Relaxed point defects in B2BiSe4 (P4/nnc)

Each is one defect in a periodic cell, named by the atoms that it adds and removes. Nearby atoms may have rearranged, and its site needn't be the most stable one. Unless it was free, the lattice is the bulk crystal's, which may come from another functional.

One Se vacancy (B16Bi8Se31, charge -1, atomic moments summing to 0.7 μB), loosely relaxed in r2SCAN+rVV10:
55
Lattice="7.5148 7.5148 0 -7.5148 7.5148 0 0 0 11.0289" pbc="T T T"
B 3.731 7.491 0.012
B -0.003 11.281 0.008
B -3.698 7.393 0.466
Se -1.127 2.71 1.366
Se 1.163 4.786 1.37
Se -2.452 6.019 1.368
Se 4.738 6.35 1.378
Se 2.725 8.691 1.371
Se -1.135 10.234 1.393
Se 1.148 12.307 1.376
Bi 0.048 7.516 1.579
Bi -7.35 7.635 1.564
B -3.701 7.393 2.284
B 3.737 7.497 2.739
B -0.001 3.766 2.752
B 0.005 11.293 2.758
Bi -3.767 3.774 3.929
Bi 3.761 3.789 3.932
Se -4.911 6.528 3.9
Se -2.717 8.556 3.858
Se 1.043 2.607 4.118
Se 2.569 6.511 4.148
Se 4.892 8.55 4.122
Se 1.035 10.139 4.143
Se -1.035 12.436 4.143
Se -1.043 4.89 4.152
B -3.787 7.538 5.371
B 0.003 3.745 5.509
B 3.734 7.542 5.508
B -0.006 11.283 5.516
Se -1.03 2.607 6.89
Se 1.048 4.901 6.868
Se -2.657 6.54 6.881
Se 4.873 6.491 6.883
Se -4.897 8.539 6.886
Se 2.605 8.588 6.897
Se -1.044 10.127 6.882
Se 1.04 12.422 6.897
Bi 3.745 3.749 7.039
Bi -3.741 3.786 7.041
B 0.019 3.76 8.26
B 3.734 7.529 8.275
B -0.015 11.282 8.275
B -3.783 7.534 8.405
Bi -0.069 7.565 9.525
Se 1.161 2.73 9.647
Se -1.135 4.792 9.619
Se 2.66 6.401 9.636
Bi -7.494 7.53 9.578
Se 1.141 10.247 9.649
Se 4.788 8.635 9.661
Se -1.155 12.311 9.66
Se -4.803 6.42 9.869
Se -2.812 8.642 9.923
B 0.007 3.764 11.012

One Se vacancy (B16Bi8Se31, charge -3, atomic moments summing to 0.6 μB), relaxed in r2SCAN+rVV10:
55
Lattice="7.5148 7.5148 0 -7.5148 7.5148 0 0 0 11.0289" pbc="T T T"
B -0.118 3.756 0.025
B 3.759 7.435 0.048
B -0.004 11.276 0.049
Se -2.801 6.429 1.349
Bi -5.245 8.77 1.333
Se -1.238 2.742 1.385
Se 1.07 4.802 1.375
Se 4.816 6.356 1.406
Se 2.687 8.602 1.386
Se -1.203 10.231 1.385
Se 1.08 12.318 1.418
Bi -0.07 7.493 1.55
B -0.126 3.776 2.728
B 3.741 7.435 2.741
B -0.024 11.255 2.745
B -3.852 7.475 2.783
Bi 3.689 3.693 3.887
Bi 3.7 11.209 3.944
Se 0.942 2.652 4.139
Se -1.134 4.93 4.139
Se 2.561 6.446 4.149
Se -2.655 8.511 4.131
Se 4.877 8.484 4.139
Se 0.984 10.071 4.149
Se -4.929 6.384 4.175
Se -1.098 12.354 4.156
B -0.071 3.799 5.507
B -3.778 7.46 5.505
B 3.717 7.479 5.512
B -0.059 11.214 5.519
Se -1.085 2.637 6.889
Se 0.995 4.925 6.875
Se -2.592 6.438 6.856
Se 4.871 6.434 6.888
Se -4.935 8.489 6.875
Se 2.591 8.515 6.922
Se -1.093 10.1 6.92
Se 0.988 12.372 6.878
Bi 3.702 3.716 7.029
Bi 3.718 11.239 7.054
B -3.757 7.459 8.231
B -0.062 3.799 8.267
B 3.748 7.463 8.3
B -0.039 11.266 8.3
Bi -0.015 7.503 9.478
Se 1.062 2.758 9.633
Se -1.222 4.816 9.646
Se -4.785 6.299 9.581
Se -2.72 8.637 9.583
Se 2.701 6.314 9.667
Bi -7.45 7.514 9.695
Se 4.8 8.573 9.676
Se 1.12 10.219 9.664
Se -1.133 12.323 9.68
B -3.808 7.522 10.945

One interstitial Bi atom (B16Bi9Se32, charge +1), loosely relaxed in r2SCAN+rVV10:
57
Lattice="7.5148 7.5148 0 -7.5148 7.5148 0 0 0 11.0289" pbc="T T T"
Bi -3.736 11.25 0.85
Se 1.037 4.798 1.345
Se 4.784 6.466 1.338
Se -4.798 8.522 1.339
Se -1.047 10.27 1.338
Se -1.205 2.703 1.392
Se -2.686 6.308 1.38
Se 2.69 8.706 1.393
Se 1.216 12.336 1.384
Bi -0.006 7.51 1.538
Bi 0.001 15.026 1.545
B -0.042 3.713 2.783
B -3.703 7.462 2.781
B 3.702 7.538 2.785
B 0.038 11.343 2.781
Bi 3.759 11.262 3.962
Se 1.042 2.591 4.122
Bi 3.755 3.766 4.12
Se -4.887 6.483 4.149
Se 2.581 6.484 4.146
Se 4.898 8.539 4.135
Se -2.587 8.557 4.114
Se 1.029 10.142 4.128
Se -1.041 12.439 4.141
Se -1.041 4.876 4.154
B 0.019 3.733 5.525
B -3.74 7.54 5.519
B 3.752 7.51 5.528
B -0.01 11.272 5.521
Se -1.041 2.595 6.882
Se 1.051 4.875 6.908
Se -2.592 6.479 6.872
Se 4.895 6.487 6.918
Se -4.89 8.56 6.91
Se 2.599 8.569 6.883
Se -1.032 10.14 6.918
Se 1.063 12.419 6.864
Bi -3.749 3.753 7.055
Bi -3.761 11.262 7.284
B -3.772 7.465 8.25
B -0.046 3.775 8.257
B 3.768 7.562 8.259
B 0.06 11.269 8.252
Bi 0.001 0.005 9.438
Bi -0.001 7.527 9.437
Se -1.216 4.808 9.631
Se -4.815 6.306 9.623
Se 4.804 8.719 9.64
Se 1.219 10.236 9.625
Se -1.062 12.323 9.648
Se 1.078 2.734 9.657
Se 2.704 6.45 9.657
Se -2.72 8.578 9.657
B -0.118 3.732 10.993
B -3.727 7.386 10.988
B 3.718 7.626 10.995
B 0.123 11.314 10.99

One interstitial Bi atom (B16Bi9Se32, charge +3), loosely relaxed in r2SCAN+rVV10:
57
Lattice="7.5148 7.5148 0 -7.5148 7.5148 0 0 0 11.0289" pbc="T T T"
Se 4.802 6.407 1.349
Se -1.155 2.717 1.38
Se 1.137 4.798 1.363
Se -2.702 6.352 1.366
Se -4.791 8.626 1.367
Se 2.71 8.678 1.382
Se -1.149 10.252 1.361
Se 1.162 12.313 1.365
Bi -7.467 7.526 1.548
Bi -0.01 7.529 1.546
B 0.003 3.69 2.791
B -3.7 7.491 2.784
B 3.682 7.5 2.784
B -0.004 11.343 2.776
Bi -3.764 11.254 3.96
Bi 3.761 11.256 3.952
Se 1.051 2.567 4.146
Se -1.02 4.864 4.13
Se -4.889 6.479 4.123
Se 2.569 6.452 4.148
Se -2.577 8.549 4.139
Se 4.893 8.506 4.113
Se 1.014 10.14 4.103
Se -1.062 12.441 4.148
B 0.029 3.743 5.516
B -3.756 7.521 5.507
B 3.76 7.477 5.508
B -0.024 11.254 5.5
Se -1.009 2.628 6.912
Se 1.066 4.93 6.867
Se -2.621 6.475 6.887
Se 4.951 6.453 6.868
Se 2.628 8.508 6.902
Se -4.932 8.55 6.879
Se -1.047 10.079 6.872
Se 1.026 12.378 6.883
Bi -3.751 11.255 7.051
Bi 3.757 11.256 7.061
B 0.009 3.83 8.239
B -3.808 7.488 8.229
B 3.835 7.499 8.231
B 0.002 11.208 8.224
Bi -7.498 7.526 9.467
Bi -0.044 7.524 9.463
Se -4.805 6.349 9.648
Se -2.721 8.628 9.645
Se 4.807 8.678 9.633
Se 1.157 10.232 9.635
Se 1.148 2.73 9.655
Se -1.16 4.795 9.651
Se 2.715 6.406 9.667
Se -1.133 12.314 9.654
B -0.043 3.754 11.025
Bi 3.759 3.882 11.019
B -3.755 7.46 11.021
B 3.759 7.592 11.022
B 0.048 11.27 11.019

One interstitial Bi atom (B16Bi9Se32, charge +5), relaxed in r2SCAN+rVV10:
57
Lattice="7.5148 7.5148 0 -7.5148 7.5148 0 0 0 11.0289" pbc="T T T"
B 0.059 3.877 0.05
Bi -6.891 8.06 0.039
B 0.019 11.389 0
B 3.886 7.525 0.053
Se -1.13 10.297 1.331
Se -1.088 2.696 1.358
Se -2.64 6.385 1.39
Se 2.82 8.688 1.383
Se -4.595 8.799 1.37
Se 1.096 12.459 1.416
Se 1.161 4.854 1.469
Se 4.856 6.33 1.505
Bi 0.053 7.604 1.572
B 0.003 11.263 2.728
B -0.008 3.764 2.773
B -3.726 7.476 2.754
B 3.698 7.484 2.79
Bi 7.137 7.183 3.027
Bi 3.57 3.685 3.965
Bi -3.762 3.811 3.967
Se -4.922 6.456 4.111
Se 1.04 10.142 4.112
Se 0.977 2.543 4.154
Se -1.044 4.87 4.183
Se 2.533 6.509 4.193
Se -2.657 8.55 4.156
Se 4.846 8.569 4.196
Se -1.159 12.279 4.181
B -0.018 3.714 5.547
B -3.802 7.504 5.528
B 0.02 11.21 5.539
B 3.672 7.532 5.55
Se 1.05 4.843 6.905
Se 4.747 6.344 6.895
Se -2.646 6.466 6.884
Se -4.983 8.483 6.927
Se -1.004 10.061 6.89
Se 1.043 12.387 6.89
Se -1.069 2.613 6.966
Se 2.586 8.529 6.973
Bi -3.737 3.765 7.11
Bi -3.83 11.049 7.082
Bi 7.082 7.175 8.115
B -0.011 3.778 8.322
B -3.759 7.49 8.3
B -0.032 11.226 8.291
B 3.706 7.492 8.351
Bi 0.084 7.55 9.521
Se 4.93 8.599 9.629
Se -2.646 8.652 9.597
Se -1.201 12.35 9.595
Se 1.311 2.886 9.699
Se -1.116 4.838 9.695
Se -4.798 6.403 9.733
Se 1.165 10.321 9.684
Se 2.78 6.359 9.774
B -3.595 7.545 11.023

One interstitial Bi atom (B16Bi9Se32, charge -1, atomic moments summing to 1.3 μB), relaxed in r2SCAN+rVV10:
57
Lattice="7.5148 7.5148 0 -7.5148 7.5148 0 0 0 11.0289" pbc="T T T"
Bi -3.739 11.238 0.701
Se 1.022 4.801 1.34
Se 4.809 6.469 1.331
Se -4.804 8.521 1.315
Se -0.99 10.217 1.336
Se -1.226 2.725 1.369
Se -2.726 6.29 1.365
Se 2.739 8.719 1.372
Se 1.229 12.315 1.379
Bi 0.005 7.503 1.544
Bi 7.506 7.518 1.539
B -0.072 3.745 2.744
B -3.746 7.445 2.729
B 3.748 7.561 2.743
B 0.071 11.288 2.748
Bi 3.744 3.756 3.912
Bi 3.758 11.265 3.939
Se 1.01 2.598 4.08
Se -1.05 4.901 4.146
Se -4.912 6.478 4.136
Se 2.607 6.494 4.098
Se 4.917 8.549 4.127
Se -2.616 8.55 4.065
Se 1.047 10.12 4.137
Se -1.035 12.399 4.094
B 0.005 3.731 5.497
B -3.75 7.54 5.488
B 3.759 7.507 5.501
B -0.013 11.264 5.502
Se -2.593 6.479 6.838
Se 1.052 12.425 6.845
Se -1.054 2.59 6.861
Se 1.048 4.855 6.889
Se 4.89 6.481 6.897
Se -4.877 8.564 6.894
Se 2.6 8.561 6.861
Se -1.037 10.149 6.908
Bi -3.755 3.754 7.027
Bi 3.746 3.751 7.218
B -0.061 3.764 8.245
B -3.761 7.457 8.236
B 3.766 7.561 8.247
B 0.062 11.272 8.249
Bi -0.008 0.006 9.481
Bi 0.015 7.522 9.481
Se 1.067 2.741 9.648
Se -1.229 4.807 9.607
Se -4.812 6.296 9.592
Se -2.722 8.567 9.647
Se 4.8 8.731 9.61
Se 1.241 10.236 9.601
Se 2.731 6.441 9.656
Se -1.055 12.299 9.663
B -0.126 3.758 10.992
B -3.753 7.378 10.984
B 3.766 7.628 11
B 0.145 11.273 11.003

One interstitial Bi atom (B16Bi9Se32, charge +2, atomic moments summing to 0.7 μB), loosely relaxed in r2SCAN+rVV10:
57
Lattice="7.5148 7.5148 0 -7.5148 7.5148 0 0 0 11.0289" pbc="T T T"
Bi 3.752 3.765 0.859
Se -1.2 2.702 1.385
Se 1.033 4.806 1.36
Se -2.681 6.326 1.371
Se 4.805 6.485 1.355
Se -4.8 8.536 1.357
Se 2.694 8.705 1.387
Se -1.038 10.241 1.36
Se 1.2 12.335 1.374
Bi 0.003 7.517 1.539
Bi 0.005 0.006 1.556
B -0.041 3.699 2.789
B -3.689 7.467 2.785
B 3.69 7.541 2.791
B 0.034 11.355 2.786
Bi 3.762 11.262 3.978
Se 1.045 2.573 4.123
Bi 3.752 3.756 4.105
Se -4.878 6.485 4.144
Se 2.565 6.474 4.141
Se 4.887 8.534 4.139
Se -2.571 8.56 4.119
Se 1.026 10.157 4.131
Se -1.053 12.454 4.141
Se -1.034 4.869 4.153
B 0.022 3.725 5.521
B -3.736 7.539 5.515
B 3.737 7.501 5.523
B -0.017 11.287 5.517
Se -1.027 2.595 6.892
Se 1.059 4.887 6.89
Se -2.596 6.481 6.875
Se 4.903 6.473 6.896
Se 2.595 8.549 6.892
Se -4.904 8.556 6.898
Se -1.038 10.131 6.898
Se 1.048 12.423 6.873
Bi -3.751 3.75 7.058
Bi -3.752 11.265 7.247
B -3.773 7.48 8.244
B 0.032 11.267 8.246
B -0.018 3.778 8.254
B 3.771 7.531 8.254
Bi 0.001 0.006 9.435
Bi -0.003 7.521 9.45
Se -1.185 4.8 9.634
Se -4.805 6.33 9.632
Se -2.706 8.602 9.649
Se 4.799 8.694 9.629
Se 1.19 10.238 9.624
Se 1.104 2.714 9.658
Se 2.698 6.425 9.665
Se -1.091 12.331 9.651
B -0.092 3.725 10.998
B -3.723 7.421 10.992
B 3.723 7.611 10.999
B 0.092 11.307 10.993

One interstitial B atom (B17Bi8Se32, charge +1, atomic moments summing to 1.2 μB), loosely relaxed in r2SCAN+rVV10:
57
Lattice="7.5148 7.5148 0 -7.5148 7.5148 0 0 0 11.0289" pbc="T T T"
B 0.059 3.603 0.003
Se 4.794 6.407 1.345
Se -2.676 6.503 1.347
Se 2.767 8.742 1.343
Se -1.038 10.17 1.336
Se 1.197 12.304 1.319
Se -1.156 2.681 1.398
Se 1.381 4.469 1.407
Se -4.81 8.744 1.374
Bi 7.399 7.44 1.518
Bi 0.081 7.672 1.51
B 2.941 3.208 1.674
B 3.75 7.559 2.743
B 0.069 11.286 2.726
B 0.023 3.619 2.825
B -3.697 7.588 2.766
Bi -3.726 3.787 3.948
Bi 3.694 3.736 3.962
Se -1.039 12.407 4.048
Se -0.978 4.893 4.108
Se -4.871 6.541 4.096
Se 2.569 6.527 4.082
Se -2.58 8.626 4.128
Se 4.903 8.565 4.127
Se 1.072 10.156 4.125
Se 0.999 2.516 4.246
B -0.01 3.754 5.549
B 3.727 7.525 5.485
B -3.754 7.578 5.502
B -0.021 11.297 5.47
Se -1.048 10.145 6.85
Se 0.998 12.464 6.84
Se -1.096 2.676 6.927
Se 1.05 4.897 6.918
Se -2.601 6.521 6.859
Se 4.875 6.472 6.855
Se -4.92 8.574 6.893
Se 2.605 8.572 6.874
Bi -3.787 3.821 7.052
Bi 3.737 3.77 7.221
B 3.757 7.526 8.236
B -3.742 7.555 8.243
B -0.003 11.284 8.217
B -0.005 3.775 8.297
Bi -0.034 14.97 9.446
Bi 0.052 7.534 9.459
Se 1.129 2.614 9.599
Se -2.668 8.734 9.585
Se 4.822 8.668 9.607
Se 1.202 10.253 9.561
Se -1.152 12.262 9.648
Se -4.748 6.443 9.67
Se 2.713 6.41 9.653
Se -1.053 4.792 9.765
B -3.66 7.617 10.958
B 3.773 7.571 10.992
B 0.081 11.25 10.966

One interstitial B atom (B17Bi8Se32, charge +3), loosely relaxed in r2SCAN+rVV10:
57
Lattice="7.5148 7.5148 0 -7.5148 7.5148 0 0 0 11.0289" pbc="T T T"
B 0.179 3.736 0.044
B -3.747 7.432 0.004
B 2.84 5.505 0.413
Se 4.528 6.269 1.203
Se 2.694 8.756 1.274
Se -1.144 10.175 1.343
Se -1.038 2.651 1.356
Se 1.458 4.651 1.397
Se -2.691 6.332 1.39
Se -4.827 8.559 1.391
Se 1.182 12.218 1.365
Bi -7.313 7.42 1.532
Bi -0.058 7.603 1.53
B 3.582 7.508 2.68
B -0.004 11.215 2.738
B -3.74 7.437 2.787
B -0.302 3.271 3.099
Se 4.866 8.482 3.961
Bi -3.733 11.202 3.987
Bi 3.678 11.24 3.954
Se -1.029 4.755 4.147
Se 2.536 6.454 4.11
Se -2.59 8.519 4.125
Se 1.026 10.088 4.13
Se -1.102 12.339 4.09
Se -4.893 6.445 4.179
Se 0.964 2.37 4.288
B 3.787 7.461 5.393
B -3.731 7.511 5.524
B -0.025 11.236 5.499
B 0.031 3.699 5.602
Se 5.093 6.528 6.741
Se 1.017 12.411 6.84
Se 1.083 4.878 6.899
Se -2.574 6.474 6.894
Se 2.735 8.539 6.85
Se -4.873 8.559 6.92
Se -1.026 10.085 6.884
Se -1.055 2.647 6.982
Bi -3.754 3.85 7.046
Bi -3.735 11.193 7.097
B 4.249 7.866 7.896
B 0.012 11.262 8.239
B 0.05 3.772 8.323
B -3.733 7.488 8.279
Bi -7.393 7.441 9.454
Bi -0.131 7.542 9.457
Se 1.228 2.686 9.641
Se -4.759 6.3 9.639
Se 4.89 8.737 9.587
Se 1.168 10.209 9.596
Se -1.122 12.293 9.646
Se 2.628 6.277 9.685
Se -2.742 8.647 9.682
Se -1.04 4.777 9.768
B 3.69 7.663 10.836
B 0.035 11.222 10.981

One interstitial B atom (B17Bi8Se32, charge -1), loosely relaxed in r2SCAN+rVV10:
57
Lattice="7.5148 7.5148 0 -7.5148 7.5148 0 0 0 11.0289" pbc="T T T"
Se -1.288 2.762 1.329
Se 1.081 4.734 1.35
Se 2.755 8.764 1.294
Se -1.205 10.184 1.343
Se 1.022 12.349 1.314
Se -2.604 6.353 1.364
Se 4.899 6.522 1.362
Se -4.385 8.881 1.38
Bi -0.103 0.137 1.522
Bi 0.116 7.48 1.51
B -3.163 10.478 1.569
B -0.091 3.726 2.734
B 3.743 7.648 2.74
B -0.082 11.333 2.721
B -3.563 7.489 2.812
Bi 3.71 3.793 3.649
Bi 3.706 11.311 3.959
Se 0.935 2.53 4.064
Se -1.08 4.879 4.14
Se -4.891 6.506 4.071
Se 2.51 6.684 4.053
Se 4.897 8.614 4.144
Se 0.972 10.173 4.065
Se -1.149 12.416 4.086
Se -2.477 8.425 4.234
B -0.034 3.694 5.475
B -3.724 7.446 5.508
B 3.695 7.563 5.469
B -0.084 11.265 5.466
Se 1.043 4.821 6.837
Se 4.838 6.461 6.809
Se 0.977 12.425 6.819
Se -1.095 2.595 6.875
Se -2.643 6.371 6.901
Se -4.877 8.503 6.898
Se 2.557 8.542 6.903
Se -1.064 10.108 6.86
Bi -3.792 11.187 7.034
Bi 3.676 11.24 7.069
B -0.041 3.753 8.229
B 3.764 7.49 8.226
B -0.06 11.29 8.214
B -3.741 7.469 8.272
Bi 0.002 0.014 9.439
Bi 0.083 7.469 9.46
Se 1.071 2.718 9.634
Se -1.179 4.828 9.605
Se -2.593 8.626 9.566
Se 4.83 8.685 9.562
Se 1.111 10.286 9.601
Se -1.24 12.319 9.584
Se -4.767 6.434 9.745
Se 2.808 6.357 9.674
B -0.067 11.33 10.931
B -0.09 3.752 10.991
B -3.568 7.558 11.016
B 3.807 7.604 10.977

One interstitial B atom (B17Bi8Se32, charge +2, atomic moments summing to 0.5 μB), loosely relaxed in r2SCAN+rVV10:
57
Lattice="7.5148 7.5148 0 -7.5148 7.5148 0 0 0 11.0289" pbc="T T T"
B 0.112 3.619 0.012
Se 4.798 6.38 1.326
Se -2.692 6.522 1.338
Se 2.777 8.719 1.331
Se -1.077 10.176 1.299
Se 1.147 12.311 1.316
Se -1.147 2.711 1.374
Se 1.404 4.493 1.449
Se -4.807 8.787 1.409
Bi 7.39 7.469 1.514
Bi 0.098 7.647 1.505
B 3.018 3.271 1.74
B 3.76 7.532 2.727
B 0.02 11.272 2.706
B 0.02 3.6 2.83
B -3.684 7.597 2.78
Bi -3.736 3.776 3.938
Se -1.123 12.389 4.018
Bi 3.671 3.673 4.088
Se -0.971 4.877 4.108
Se 2.591 6.471 4.063
Se -4.866 6.551 4.102
Se 4.886 8.548 4.123
Se -2.538 8.599 4.145
Se 1.044 10.177 4.113
Se 0.961 2.458 4.247
B -0.058 11.318 5.442
B -0.009 3.733 5.547
B 3.72 7.487 5.469
B -3.728 7.564 5.508
Se 4.88 6.439 6.849
Se -1.087 10.168 6.835
Se 0.972 12.484 6.806
Se -1.099 2.691 6.944
Se 1.084 4.883 6.889
Se -2.605 6.502 6.886
Se 2.601 8.541 6.852
Se -4.889 8.605 6.882
Bi 3.69 11.32 7.05
Bi -3.746 11.281 7.427
B 3.754 7.513 8.217
B -3.745 7.563 8.249
B -0.012 11.307 8.191
B 0.03 3.779 8.292
Bi 0.066 7.562 9.44
Bi -0.021 14.993 9.432
Se 1.191 10.282 9.534
Se 1.178 2.627 9.6
Se 2.724 6.379 9.637
Se 4.813 8.66 9.584
Se -2.664 8.755 9.578
Se -1.171 12.283 9.62
Se -4.76 6.476 9.686
Se -0.993 4.811 9.763
B 0.056 11.255 10.944
B 3.783 7.555 10.978
B -3.668 7.66 10.967

One interstitial Se atom (B16Bi8Se33, charge +2), loosely relaxed in r2SCAN+rVV10:
57
Lattice="7.5148 7.5148 0 -7.5148 7.5148 0 0 0 11.0289" pbc="T T T"
B 3.744 7.578 0.025
B 0.068 11.245 0.028
B -0.011 3.817 0.087
B -3.884 7.452 0.093
Se 4.726 6.349 1.35
Se -1.151 2.735 1.398
Se 1.16 4.807 1.423
Se -2.714 6.366 1.384
Se 2.715 8.707 1.392
Se -1.102 10.225 1.379
Se 1.181 12.315 1.389
Se -4.892 8.561 1.47
Bi 7.441 7.44 1.603
Bi 0.022 7.536 1.591
B 0.005 3.749 2.793
B -3.753 7.462 2.811
B 3.745 7.523 2.758
B 0.037 11.269 2.772
Bi -3.749 11.272 3.81
Bi -3.707 3.744 3.986
Se 1.066 2.607 4.143
Se 2.607 6.501 4.136
Se 4.951 8.532 4.108
Se -2.622 8.563 4.141
Se 1.071 10.109 4.131
Se -1.023 12.388 4.137
Se -1.02 4.899 4.172
Se -4.868 6.439 4.205
B 0.062 3.77 5.519
B 3.786 7.532 5.485
B 0.029 11.24 5.503
B -3.762 7.555 5.55
Se -0.952 2.654 6.942
Se 1.114 4.968 6.859
Se 4.927 6.503 6.883
Se -4.995 8.583 6.878
Se 2.653 8.595 6.868
Se -0.987 10.076 6.887
Bi -3.675 11.304 6.863
Se 1.07 12.387 6.888
Se -2.614 6.595 6.989
Bi -3.718 3.772 7.09
B 0.064 3.887 8.226
B 3.78 7.554 8.238
B 0.056 11.224 8.246
B -3.918 7.543 8.263
Bi 0.124 7.564 9.51
Bi -0.086 14.852 9.497
Se 2.658 6.466 9.648
Se 1.13 2.721 9.696
Se -1.082 4.811 9.665
Se -4.835 6.328 9.673
Se -2.904 8.724 9.743
Se 4.815 8.658 9.655
Se 1.228 10.245 9.655
Se -1.118 12.246 9.655
Se -4.056 10.85 10.08

One interstitial Se atom (B16Bi8Se33, charge +4), relaxed in r2SCAN+rVV10:
57
Lattice="7.5148 7.5148 0 -7.5148 7.5148 0 0 0 11.0289" pbc="T T T"
Se -2.686 6.436 1.339
Se 4.778 6.388 1.335
Se 2.74 8.695 1.345
Se 1.129 12.308 1.315
Se -1.166 2.716 1.368
Se 3.513 3.528 1.377
Se 1.219 4.656 1.391
Se -4.774 8.678 1.369
Se -1.105 10.206 1.35
Bi 7.369 7.456 1.502
Bi 0.034 7.629 1.486
B 3.721 7.519 2.749
B 0.008 11.32 2.746
B 0.018 3.629 2.8
B -3.643 7.547 2.788
Bi -3.742 3.765 3.955
Se -0.96 4.86 4.119
Se 2.561 6.435 4.077
Se -4.86 6.561 4.107
Se 4.865 8.517 4.134
Se -2.515 8.613 4.123
Se 1.022 10.201 4.131
Se -1.104 12.462 4.061
Se 1.061 2.497 4.157
Bi 3.735 3.745 4.374
B 0.053 3.704 5.513
B 3.694 7.468 5.485
B -3.709 7.587 5.494
B -0.056 11.35 5.474
Se -1.135 10.202 6.846
Se 1.003 12.469 6.844
Se -1.043 2.638 6.888
Se 1.149 4.848 6.882
Se 4.84 6.38 6.856
Se -2.608 6.501 6.859
Se 2.587 8.53 6.862
Se -4.858 8.657 6.872
Bi 3.735 11.291 7.04
Bi -3.748 11.279 7.777
B 0.031 3.752 8.247
B -3.745 7.545 8.225
B 3.739 7.493 8.219
B -0.024 11.311 8.205
Bi 0.041 7.537 9.409
Bi 7.474 7.489 9.42
Se 1.155 2.632 9.614
Se -4.772 6.441 9.644
Se 2.692 6.374 9.636
Se 4.794 8.64 9.587
Se -2.663 8.7 9.591
Se 1.139 10.266 9.563
Se -1.182 12.312 9.625
Se -1.055 4.785 9.673
B 0.028 3.647 10.994
B 3.743 7.549 10.974
B -3.671 7.565 10.957
B 0.009 11.27 10.954

One interstitial Se atom (B16Bi8Se33, charge -2), loosely relaxed in r2SCAN+rVV10:
57
Lattice="7.5148 7.5148 0 -7.5148 7.5148 0 0 0 11.0289" pbc="T T T"
Se -3.724 11.239 1.027
Se 0.93 4.846 1.332
Se 4.856 6.564 1.321
Se -4.861 8.451 1.324
Se -0.891 10.162 1.338
Se -1.245 2.708 1.359
Se -2.716 6.286 1.358
Se 2.709 8.728 1.364
Se 1.252 12.324 1.371
Bi 0.001 7.498 1.578
Bi 0 15.022 1.574
B -0.113 3.773 2.723
B -3.78 7.413 2.716
B 3.779 7.598 2.719
B 0.118 11.254 2.731
Bi 3.746 3.747 3.669
Se -2.618 8.507 4.049
Bi 3.755 11.269 3.971
Se 0.977 2.609 4.056
Se 2.624 6.519 4.07
Se 4.924 8.575 4.138
Se -0.993 12.392 4.064
Se -1.07 4.914 4.156
Se -4.919 6.453 4.151
Se 1.077 10.111 4.159
B -0.009 3.727 5.486
B -3.738 7.519 5.484
B 3.748 7.522 5.486
B 0.007 11.283 5.492
Se -1.051 2.583 6.868
Se 1.043 4.845 6.874
Se -2.586 6.474 6.857
Se 4.871 6.484 6.881
Se -4.858 8.557 6.881
Se 2.586 8.558 6.866
Se -1.035 10.169 6.887
Se 1.05 12.439 6.859
Bi 3.758 11.27 7.044
Bi -3.754 11.271 7.081
B -0.038 3.748 8.252
B -3.745 7.48 8.252
B 3.745 7.543 8.253
B 0.043 11.284 8.259
Bi 0.006 7.521 9.497
Bi 7.5 7.517 9.497
Se -1.225 4.807 9.593
Se -4.816 6.307 9.59
Se 4.797 8.734 9.593
Se 1.242 10.225 9.584
Se 1.085 2.746 9.666
Se 2.736 6.427 9.674
Se -2.736 8.594 9.673
Se -1.078 12.273 9.686
B -0.139 3.767 11.003
B -3.777 7.382 11.002
B 3.773 7.643 11.008
B 0.161 11.25 11.014

One interstitial Se atom (B16Bi8Se33, charge +3, atomic moments summing to 0.7 μB), loosely relaxed in r2SCAN+rVV10:
57
Lattice="7.5148 7.5148 0 -7.5148 7.5148 0 0 0 11.0289" pbc="T T T"
Se -2.65 6.353 1.337
Se 4.819 6.489 1.348
Se -4.828 8.476 1.325
Se -1.162 10.249 1.343
Se 1.142 12.293 1.319
Se -1.13 2.713 1.358
Se 3.449 3.835 1.414
Se 1.174 4.735 1.411
Se 2.74 8.742 1.351
Bi -0.013 7.687 1.518
Bi -0.004 14.982 1.534
B -3.705 7.465 2.738
B -0.007 11.317 2.735
B 0.004 3.641 2.809
B 3.73 7.561 2.752
Bi 3.761 11.263 3.985
Se 1.055 2.498 4.136
Se -0.974 4.855 4.14
Se -4.861 6.499 4.138
Se 2.548 6.492 4.08
Se -2.574 8.597 4.056
Se 0.999 10.183 4.126
Se -1.086 12.483 4.056
Bi 3.725 3.78 4.244
Se 4.884 8.522 4.16
B 0.058 3.689 5.514
B 3.692 7.482 5.497
B -3.689 7.567 5.475
B -0.062 11.351 5.465
Se -2.564 6.502 6.842
Se -1.147 10.204 6.84
Se 1.01 12.449 6.841
Se -1.027 2.62 6.899
Se 1.17 4.829 6.876
Se 4.823 6.375 6.868
Se 2.594 8.545 6.885
Se -4.84 8.633 6.863
Bi -3.763 3.776 7.052
Bi -3.737 11.25 7.817
B 0.054 3.743 8.249
B -3.732 7.504 8.211
B 3.75 7.505 8.238
B -0.032 11.308 8.202
Bi 0.021 7.552 9.407
Bi 0.006 14.991 9.426
Se 1.192 2.65 9.629
Se -4.763 6.334 9.574
Se -2.703 8.641 9.619
Se 4.818 8.655 9.592
Se 1.117 10.264 9.572
Se -1.178 12.333 9.618
Se -1.046 4.779 9.661
Se 2.698 6.402 9.66
B 0.046 3.665 10.993
B -3.726 7.436 10.965
B 3.758 7.59 10.997
B -0.01 11.279 10.967
